Relaxed structures: Ia-3 Pr2O3(110) on Pnma GdScO3(100)

1 cell of Pr2O3(110) on 2 of GdScO3(100), with [1-11] along [01-1]; the film is strained by −0.3% and −2.8% in the plane and +1.9% along its normal. The learned potential PET-MAD placed the film on the substrate, for up to three pairs of terminations. DFT then relaxed up to 6 Å on each side of the interface, with the rest of the substrate held and the rest of the film rigid, and the same atoms of each slab alone.

The interface (28 Gd, 144 O, 40 Pr and 28 Sc atoms), relaxed in r2SCAN+rVV10:
240
Lattice="5.4513 7.9097 0 -5.4513 7.9097 0 0 0 51.84" pbc="T T F"
O -1.994 3.818 6.588
O -1.994 8.049 6.589
O 3.458 8.049 6.589
O -1.994 11.728 6.588
O 0.577 1.98 7.035
O 0.577 9.889 7.035
Gd -2.633 5.934 7.268
Gd 2.818 5.934 7.268
Sc -0.176 3.841 7.44
Sc -0.175 8.027 7.441
Sc 5.276 8.027 7.441
Sc -0.176 11.75 7.44
O -0.519 5.934 7.606
Gd -2.788 9.89 7.582
Gd 2.663 9.89 7.582
O -0.519 13.844 7.606
O 1.576 4.501 8.531
O -3.875 7.364 8.531
O 1.577 7.364 8.531
O 1.576 12.41 8.531
O -1.025 3.44 9.183
O -1.024 8.422 9.184
O 4.427 8.422 9.184
O -1.025 11.35 9.183
Gd 0.15 5.933 9.858
O -3.45 9.888 9.857
O 2.001 9.888 9.857
Gd 0.15 13.843 9.858
Sc 2.69 3.937 10.21
Sc -2.761 7.928 10.209
Sc 2.69 7.928 10.209
Sc 2.69 11.847 10.21
O -2.046 5.933 10.452
O 3.405 5.933 10.452
Gd -0.112 1.978 10.6
Gd -0.112 9.888 10.6
O 1.065 4.496 11.363
O -4.384 7.369 11.363
O 1.067 7.369 11.363
O 1.065 12.405 11.363
O -1.685 3.443 11.954
O -1.685 8.422 11.954
O 3.767 8.422 11.954
O -1.685 11.352 11.954
Gd -2.825 5.932 12.709
Gd 2.626 5.932 12.709
O 0.68 1.977 12.768
O 0.68 9.887 12.768
Sc 0 0 13.067
Sc 0 3.955 13.067
Sc 0 7.91 13.067
Sc 0 11.864 13.067
O -0.68 5.932 13.366
Gd -2.626 9.887 13.425
Gd 2.825 9.887 13.425
O -0.68 13.842 13.366
O 1.685 4.467 14.181
O -3.767 7.398 14.181
O 1.685 7.398 14.181
O 1.685 12.376 14.181
O -1.041 3.443 14.824
O -1.041 8.422 14.824
O 4.41 8.422 14.824
O -1.041 11.352 14.824
Gd 0.1 5.932 15.579
O -3.406 9.887 15.638
O 2.046 9.887 15.638
Gd 0.1 13.842 15.579
Sc -2.726 3.955 15.937
Sc 2.726 3.955 15.937
Sc -2.726 7.91 15.937
Sc 2.726 7.91 15.937
O -2.046 5.932 16.237
O 3.406 5.932 16.237
Gd -0.099 1.977 16.295
Gd -0.099 9.887 16.295
O 1.041 4.467 17.051
O -4.41 7.398 17.051
O 1.041 7.398 17.051
O 1.041 12.376 17.051
O -1.685 3.443 17.694
O -1.685 8.422 17.694
O 3.767 8.422 17.694
O -1.685 11.352 17.694
Gd -2.825 5.932 18.449
Gd 2.626 5.932 18.449
O 0.68 1.977 18.508
O 0.68 9.887 18.508
Sc 0 0 18.807
Sc 0 3.955 18.807
Sc 0 7.91 18.807
Sc 0 11.864 18.807
O -0.68 5.932 19.107
O -0.68 13.842 19.107
Gd -2.626 9.887 19.165
Gd 2.825 9.887 19.165
O 1.685 4.467 19.921
O -3.767 7.398 19.921
O 1.685 7.398 19.921
O 1.685 12.376 19.921
O -1.044 8.439 20.547
O -1.05 11.343 20.544
O -1.042 3.416 20.554
O 4.425 8.408 20.586
Gd 0.111 5.939 21.316
Gd 0.096 13.848 21.298
O -3.43 9.884 21.384
O 2.066 9.876 21.394
Sc -2.726 7.928 21.648
Sc 2.719 11.854 21.64
Sc 2.75 7.902 21.718
Sc -2.713 11.864 21.684
O -2.072 5.937 21.906
O 3.415 5.926 22.038
Gd -0.102 9.894 22.036
Gd -0.116 1.976 22.066
O 1.002 12.322 22.722
O 1.047 4.435 22.757
O -4.416 7.42 22.755
O 1.074 7.405 22.796
O -1.667 3.493 23.398
O -1.611 8.439 23.373
O -1.686 11.223 23.371
O 3.77 8.499 23.49
Gd -2.82 5.911 24.089
Gd 2.609 5.929 24.326
O 0.659 9.886 24.404
O 0.599 1.979 24.489
Sc 0.037 4.033 24.478
Sc 0.056 7.883 24.52
Sc -0.092 11.917 24.477
Sc -0.006 15.736 24.521
O -0.664 5.963 24.633
O -0.654 13.813 24.816
Gd -2.518 9.728 24.941
Gd 2.827 10.092 24.948
O -3.602 7.542 25.452
O 1.673 12.248 25.488
O 1.598 4.451 25.678
O 1.643 7.397 25.755
O -1.272 11.304 26.173
O -0.979 3.804 26.397
O -1.005 8.263 26.395
O 4.782 7.963 26.516
Pr -0.037 5.946 26.938
Pr 0.284 2.031 27.05
Pr 0.814 13.896 27.037
Pr 0.367 10.032 27.107
O 2.625 9.837 27.199
O -2.34 5.992 28.143
Pr 3.166 7.771 28.307
O 0.782 12.018 28.375
O 1.699 5.792 28.532
O -3.418 10.012 28.481
Pr -1.982 11.951 28.608
Pr -2.346 3.715 28.76
O -0.862 1.748 29.037
O -0.727 14.113 28.964
Pr -2.108 8.12 29.05
O -0.672 9.889 29.162
Pr 0.708 2.187 30.617
O 2.288 7.969 30.611
O -0.676 4.174 30.679
O 2.449 3.884 30.827
Pr 0.977 5.875 30.778
O -3.649 7.933 30.838
O 1.839 11.595 30.812
Pr 0.808 13.686 30.772
O -0.711 7.521 30.891
Pr 0.636 9.589 31.08
O -0.709 13.803 32.503
O -0.51 1.742 32.604
Pr -2.049 3.675 32.573
O -1 9.94 32.726
Pr -2.093 7.826 32.813
Pr 3.358 7.83 32.815
O -3.189 5.713 32.901
O 1.777 6.005 33.027
O 1.973 9.759 33.123
Pr -2.135 11.984 33.056
Pr 0.616 13.962 34.586
O -1.03 3.977 34.7
O -0.556 7.625 34.679
Pr 0.303 1.868 34.846
O -3.494 8.119 34.751
Pr 0.336 9.787 34.828
O 1.956 3.561 34.921
O 4.416 7.716 34.98
O -0.567 11.977 34.985
Pr 0.649 5.629 35.085
O 1.963 9.862 36.547
O -3.669 5.696 36.636
Pr -2.097 7.61 36.6
O 2.257 5.996 36.773
Pr -2.091 3.874 36.856
O -1 9.666 36.939
Pr -2.092 11.789 36.855
O -0.516 2.052 37.071
Pr 3.361 8.049 37.108
O -0.699 5.795 37.161
Pr 0.616 10.029 38.623
O 1.832 3.68 38.723
O -3.149 7.937 38.733
O -0.692 12.097 38.79
Pr 0.928 5.87 38.88
Pr 0.967 13.788 38.865
O 4.762 7.534 38.956
O 1.822 8.034 39.031
O 2.29 11.681 39.011
Pr 0.649 1.695 39.123
O -0.714 5.878 40.627
O -0.5 9.683 40.718
Pr -2.05 11.599 40.704
O -0.985 2.03 40.871
Pr -2.086 7.848 40.923
Pr 3.385 7.825 40.924
O 2.267 5.722 40.982
Pr -2.129 4.075 41.14
O -3.683 6.017 41.161
O -3.483 9.77 41.223
Pr 0.666 6.049 42.72
O 1.972 8.093 42.845
O 4.846 7.628 42.883
O -1.012 11.904 42.875
Pr 0.373 1.864 43.038
Pr 0.381 9.842 42.97
O -0.58 4.055 43.143
O -1.02 7.791 43.1
O 2.03 11.556 43.169
Pr 0.711 13.635 43.364
O -3.363 9.738 44.614
O 1.794 5.635 44.694
Pr 3.321 7.569 44.736
Pr -1.979 3.893 44.921
O -2.886 6.016 44.929
Pr -2.055 11.822 44.947
O 4.182 9.702 44.98
O -0.469 9.926 45.14
Pr -1.934 8.128 45.169
O -0.759 13.705 45.186

The strained slab of Ia-3 Pr2O3(110) alone (60 O and 40 Pr atoms), relaxed in r2SCAN+rVV10:
100
Lattice="5.4513 7.9097 0 -5.4513 7.9097 0 0 0 32" pbc="T T F"
Pr 0.553 6.183 6.778
O -1.112 11.829 6.804
O 5.104 7.678 6.863
O 1.84 8.106 6.898
Pr 0.214 9.833 7.003
Pr 0.308 1.909 7.062
O -0.42 4.087 7.087
O -1.033 7.671 7.144
O 1.782 11.438 7.248
Pr 0.53 13.461 7.23
Pr 3.337 7.651 8.572
O -3.519 9.852 8.604
O 1.725 5.75 8.688
Pr -2.096 3.949 8.841
O -3.245 6.014 8.865
Pr -2.149 11.798 8.89
O -0.976 1.798 8.957
Pr -2.118 8.033 9.2
O -0.563 9.973 9.162
O -0.719 13.667 9.193
Pr 0.598 2.151 10.732
O 2.329 7.962 10.779
O 1.829 11.598 10.797
O -0.691 4.209 10.883
Pr 0.965 5.886 10.948
O -0.704 7.535 11.038
Pr 0.919 13.755 10.957
O 2.266 3.778 11.085
O -3.67 8.049 11.122
Pr 0.642 9.608 11.191
Pr -2.07 3.695 12.727
O -0.73 13.823 12.658
O -0.532 1.762 12.758
O -1.021 9.96 12.88
Pr -2.114 7.847 12.968
Pr 3.337 7.85 12.969
O -3.211 5.733 13.055
O 1.756 6.025 13.181
Pr -2.157 12.004 13.211
O 1.951 9.78 13.277
Pr 0.595 13.982 14.74
O -0.577 7.645 14.833
O -1.051 3.997 14.854
O -3.515 8.139 14.905
Pr 0.282 1.888 15
Pr 0.315 9.807 14.983
O 1.935 3.581 15.076
O 4.395 7.736 15.134
O -0.588 11.997 15.14
Pr 0.628 5.649 15.24
O 1.942 9.882 16.702
O -3.69 5.716 16.791
Pr -2.118 7.63 16.755
O 2.236 6.016 16.928
Pr -2.112 3.894 17.01
Pr -2.113 11.809 17.01
O -1.021 9.686 17.093
O -0.537 2.072 17.225
O -0.72 5.816 17.316
Pr 3.339 8.069 17.262
Pr 0.594 10.049 18.778
O 1.811 3.7 18.877
O -3.17 7.957 18.887
O -0.713 12.117 18.944
Pr 0.907 5.891 19.035
Pr 0.946 13.808 19.019
O 4.741 7.554 19.11
O 1.801 8.054 19.185
O 2.269 11.701 19.165
Pr 0.628 1.715 19.278
O -0.735 5.898 20.781
O -0.522 9.703 20.872
Pr -2.071 11.62 20.858
O -1.006 2.05 21.026
O 2.246 5.742 21.136
Pr 3.364 7.845 21.078
Pr -2.107 7.868 21.077
Pr -2.15 4.095 21.294
O -3.704 6.037 21.315
O -3.504 9.79 21.377
Pr 0.644 6.07 22.874
O 4.825 7.649 23.038
O 1.951 8.113 23
O -1.033 11.924 23.029
Pr 0.36 9.862 23.124
Pr 0.352 1.884 23.192
O -0.601 4.075 23.297
O -1.041 7.811 23.254
O 2.009 11.576 23.324
Pr 0.69 13.655 23.519
O 1.773 5.655 24.849
O -3.384 9.758 24.769
Pr 3.3 7.589 24.891
Pr -2 3.913 25.075
O -2.907 6.037 25.084
O 4.16 9.722 25.134
Pr -2.076 11.842 25.102
Pr -1.955 8.148 25.324
O -0.49 9.946 25.294
O -0.78 13.726 25.34

The interface (28 Gd, 144 O, 40 Pr and 28 Sc atoms), relaxed in r2SCAN+rVV10:
240
Lattice="5.4513 7.9097 0 -5.4513 7.9097 0 0 0 53.76" pbc="T T F"
O -1.994 3.818 7.064
O -1.994 8.049 7.065
O 3.458 8.049 7.065
O -1.994 11.728 7.064
O 0.577 1.98 7.511
O 0.577 9.889 7.511
Gd -2.633 5.934 7.745
Gd 2.818 5.934 7.745
Sc -0.176 3.841 7.917
Sc -0.175 8.027 7.917
Sc 5.276 8.027 7.917
Sc -0.176 11.75 7.917
O -0.519 5.934 8.083
Gd -2.788 9.89 8.058
Gd 2.663 9.89 8.058
O -0.519 13.844 8.083
O 1.576 4.501 9.008
O -3.875 7.364 9.007
O 1.577 7.364 9.007
O 1.576 12.41 9.008
O -1.025 3.44 9.659
O -1.024 8.422 9.661
O 4.427 8.422 9.661
O -1.025 11.35 9.659
Gd 0.15 5.933 10.334
O -3.45 9.888 10.334
O 2.001 9.888 10.334
Gd 0.15 13.843 10.334
Sc 2.69 3.937 10.686
Sc -2.761 7.928 10.686
Sc 2.69 7.928 10.686
Sc 2.69 11.847 10.686
O -2.046 5.933 10.928
O 3.405 5.933 10.928
Gd -0.112 1.978 11.076
Gd -0.112 9.888 11.076
O 1.065 4.496 11.839
O -4.384 7.369 11.839
O 1.067 7.369 11.839
O 1.065 12.405 11.839
O -1.685 3.443 12.43
O -1.685 8.422 12.43
O 3.767 8.422 12.43
O -1.685 11.352 12.43
O 0.68 1.977 13.244
Gd -2.825 5.932 13.185
Gd 2.626 5.932 13.185
O 0.68 9.887 13.244
Sc 0 0 13.543
Sc 0 3.955 13.543
Sc 0 7.91 13.543
Sc 0 11.864 13.543
O -0.68 5.932 13.843
O -0.68 13.842 13.843
Gd -2.626 9.887 13.901
Gd 2.825 9.887 13.901
O 1.685 4.467 14.657
O -3.767 7.398 14.657
O 1.685 7.398 14.657
O 1.685 12.376 14.657
O -1.041 3.443 15.3
O -1.041 8.422 15.3
O 4.41 8.422 15.3
O -1.041 11.352 15.3
Gd 0.1 5.932 16.055
O -3.406 9.887 16.114
O 2.046 9.887 16.114
Gd 0.1 13.842 16.055
Sc -2.726 3.955 16.413
Sc 2.726 3.955 16.413
Sc -2.726 7.91 16.413
Sc 2.726 7.91 16.413
O -2.046 5.932 16.713
O 3.406 5.932 16.713
Gd -0.099 1.977 16.771
Gd -0.099 9.887 16.771
O 1.041 4.467 17.527
O -4.41 7.398 17.527
O 1.041 7.398 17.527
O 1.041 12.376 17.527
O -1.685 3.443 18.17
O -1.685 8.422 18.17
O 3.767 8.422 18.17
O -1.685 11.352 18.17
Gd -2.825 5.932 18.926
Gd 2.626 5.932 18.926
O 0.68 1.977 18.984
O 0.68 9.887 18.984
Sc 0 0 19.284
Sc 0 3.955 19.284
Sc 0 7.91 19.284
Sc 0 11.864 19.284
O -0.68 5.932 19.583
Gd -2.626 9.887 19.642
Gd 2.825 9.887 19.642
O -0.68 13.842 19.583
O 1.685 4.467 20.397
O -3.767 7.398 20.397
O 1.685 7.398 20.397
O 1.685 12.376 20.397
O -1.042 3.428 21.006
O -1.044 8.435 21.017
O 4.406 8.417 21.018
O -1.041 11.358 21.036
Gd 0.12 5.936 21.758
Gd 0.109 13.845 21.777
O -3.377 9.897 21.895
O 2.076 9.882 21.917
Sc -2.682 3.953 22.134
Sc 2.758 7.895 22.148
Sc -2.691 7.925 22.153
Sc -2.697 11.87 22.166
O -2.038 5.936 22.435
Gd -0.11 1.972 22.53
O 3.401 5.932 22.455
Gd -0.114 9.881 22.544
O -4.38 7.419 23.247
O 1.006 7.461 23.187
O 1.05 12.325 23.201
O 1.054 4.484 23.253
O -1.57 3.44 23.831
O -1.627 8.414 23.893
O 3.889 8.384 23.854
O -1.621 11.405 23.924
Gd -2.765 5.964 24.648
Gd 2.812 5.894 24.749
O 0.553 1.995 24.794
O 0.487 9.873 24.848
Sc 0.102 7.791 24.921
Sc 0.147 11.945 24.932
Sc 0.101 4.066 24.958
Sc -5.313 7.846 24.981
Gd 2.749 9.844 25.206
O -0.497 13.841 25.188
O -0.684 5.938 25.337
Gd -2.745 9.93 25.374
O 1.916 7.678 25.817
O 1.974 12.064 25.825
O 1.872 4.199 25.936
O -3.515 7.701 25.937
O 3.656 9.82 27.237
O -2.324 9.963 27.568
O 3.676 6.016 27.972
Pr 2.282 11.629 28.128
Pr 2.235 7.833 28.177
Pr 2.316 4.244 28.347
Pr -3.026 7.803 28.309
O 0.797 6.078 28.54
O 1.415 13.681 28.585
O 1.037 9.876 28.705
Pr -0.424 14.064 29.881
O -1.947 3.995 30.091
O -1.514 7.723 30.073
O -4.459 8.261 30.052
Pr -0.693 1.988 30.202
Pr -0.643 9.892 30.229
O 0.986 3.616 30.319
O 3.429 7.919 30.302
O -1.564 12.018 30.28
Pr -0.309 5.682 30.477
O 0.97 9.951 31.924
Pr -3.11 7.682 31.972
O 0.777 13.69 32.008
Pr 2.393 3.953 32.216
O 1.327 6.087 32.155
Pr 2.366 11.889 32.231
O -1.986 9.731 32.339
O -1.437 2.14 32.407
Pr 2.414 8.145 32.465
O -1.702 5.896 32.566
Pr -0.344 10.11 33.997
O 0.872 3.761 34.096
O -4.109 8.018 34.107
O -1.652 12.178 34.163
Pr 0.007 13.869 34.239
Pr -0.031 5.951 34.254
O 3.802 7.615 34.33
O 0.862 8.115 34.405
O 1.33 11.762 34.385
Pr -0.311 1.775 34.497
Pr 2.442 3.756 36.028
O -1.669 5.974 35.958
O -1.47 9.732 36.059
O 3.492 10.021 36.181
Pr -3.053 7.911 36.27
Pr 2.399 7.907 36.269
O 1.302 5.794 36.356
Pr 2.356 12.065 36.511
O 0.818 13.995 36.482
O 1.013 1.931 36.578
Pr -0.344 6.133 38.041
O 3.935 7.706 38.134
O 0.997 8.2 38.206
O -1.99 11.968 38.155
Pr -0.623 1.958 38.283
Pr -0.657 9.858 38.301
O -1.527 4.148 38.44
O -1.995 7.797 38.435
O 0.997 11.551 38.376
Pr -0.311 13.619 38.54
O 1.003 2.033 40.002
O 0.823 5.776 40.092
Pr 2.395 7.691 40.056
O -4.154 6.077 40.229
Pr 2.4 3.954 40.311
Pr 2.399 11.87 40.311
O 3.491 9.746 40.394
O -1.476 10.042 40.526
O 3.793 5.876 40.616
Pr -3.05 8.13 40.563
Pr -0.32 2.181 42.134
O 1.333 8.028 42.22
O 0.86 11.688 42.215
O -1.643 4.255 42.259
Pr 0.003 5.934 42.349
O -1.637 7.633 42.433
Pr -0.064 13.861 42.373
O 1.377 3.839 42.522
O -4.573 8.102 42.516
Pr -0.334 9.688 42.573
O 3.799 6.022 44.172
O 3.974 9.78 44.204
Pr 2.417 11.721 44.161
Pr 2.38 7.922 44.42
O -1.872 9.99 44.418
Pr -3.036 7.872 44.477
O 1.239 13.719 44.483
O 0.775 6.049 44.636
Pr 2.384 4.125 44.73
O 1.005 9.876 44.757
O -4.599 8.27 46.102
O -1.961 4.168 46.226
Pr -0.391 14.145 46.177
O -1.333 7.741 46.292
Pr -0.692 1.986 46.392
O 0.912 3.723 46.442
Pr -0.574 9.896 46.363
O 3.406 7.868 46.514
O -1.255 12.001 46.479
Pr -0.36 5.666 46.612

The strained slab of Ia-3 Pr2O3(110) alone (60 O and 40 Pr atoms), relaxed in r2SCAN+rVV10:
100
Lattice="5.4513 7.9097 0 -5.4513 7.9097 0 0 0 32" pbc="T T F"
O 3.833 6.048 6.69
O 4.07 9.783 6.751
Pr 2.565 11.556 6.809
O -2.157 10.051 6.933
O -3.822 5.774 7.023
Pr 2.521 7.903 7.026
Pr -2.868 7.911 7.072
Pr 2.486 4.28 7.219
O 0.934 6.17 7.244
O 1.183 9.943 7.372
Pr -0.175 14.045 8.523
O -1.909 4.027 8.805
O -1.439 7.73 8.786
O -4.312 8.199 8.781
Pr -0.533 1.985 8.916
Pr -0.586 9.947 8.87
O -1.466 12.127 9.046
O 1.083 3.69 9.063
O 3.568 7.825 9.064
Pr -0.216 5.715 9.19
O 1.062 9.959 10.646
Pr -2.995 7.693 10.729
O 0.889 13.703 10.719
O 1.388 6.111 10.88
Pr 2.492 3.996 10.969
O -1.896 9.769 11.03
Pr 2.463 11.87 10.965
O -1.381 2.151 11.167
Pr 2.502 8.164 11.198
O -1.597 5.907 11.279
Pr -0.259 10.121 12.724
O 0.958 3.771 12.823
O -4.023 8.029 12.833
O -1.566 12.188 12.89
Pr 0.054 5.962 12.981
Pr 0.093 13.879 12.966
O 3.888 7.626 13.056
O 0.948 8.126 13.131
O 1.416 11.773 13.111
Pr -0.225 1.786 13.224
O -1.583 5.985 14.685
Pr 2.528 3.766 14.755
O -1.385 9.743 14.786
O 3.577 10.031 14.908
Pr -2.967 7.921 14.996
Pr 2.485 7.918 14.995
O 1.388 5.805 15.082
Pr 2.442 12.075 15.238
O 0.903 14.006 15.209
O 1.098 1.941 15.305
Pr -0.258 6.144 16.767
O 4.021 7.717 16.861
O 1.083 8.21 16.933
O -1.904 11.978 16.882
Pr -0.538 1.969 17.01
Pr -0.571 9.869 17.028
O 1.082 11.562 17.103
O -1.441 4.159 17.167
O -1.909 7.808 17.162
Pr -0.225 13.63 17.267
O 1.089 2.044 18.729
O 0.908 5.787 18.818
Pr 2.481 7.702 18.782
Pr 2.486 3.965 19.038
O -4.068 6.088 18.955
Pr 2.485 11.881 19.037
O 3.577 9.757 19.121
O 3.879 5.887 19.343
Pr -2.965 8.141 19.29
O -1.39 10.053 19.253
Pr -0.235 2.192 20.861
O 1.419 8.038 20.947
O 0.946 11.699 20.941
O -1.557 4.266 20.986
Pr 0.089 5.944 21.076
Pr 0.022 13.872 21.099
O 1.463 3.85 21.249
O -1.551 7.643 21.159
O -4.487 8.113 21.243
Pr -0.248 9.699 21.3
O 3.885 6.033 22.898
O 4.06 9.791 22.931
Pr 2.503 11.732 22.888
Pr 2.466 7.932 23.147
O -1.787 10.001 23.144
Pr -2.95 7.883 23.204
O 1.325 13.73 23.209
O 0.861 6.06 23.363
Pr 2.47 4.136 23.457
O 1.09 9.887 23.484
O -4.514 8.281 24.829
Pr -0.305 14.155 24.903
O -1.875 4.179 24.953
O -1.248 7.752 25.019
Pr -0.606 1.997 25.119
Pr -0.488 9.907 25.09
O 0.998 3.734 25.169
O 3.491 7.879 25.241
O -1.169 12.012 25.206
Pr -0.274 5.677 25.339
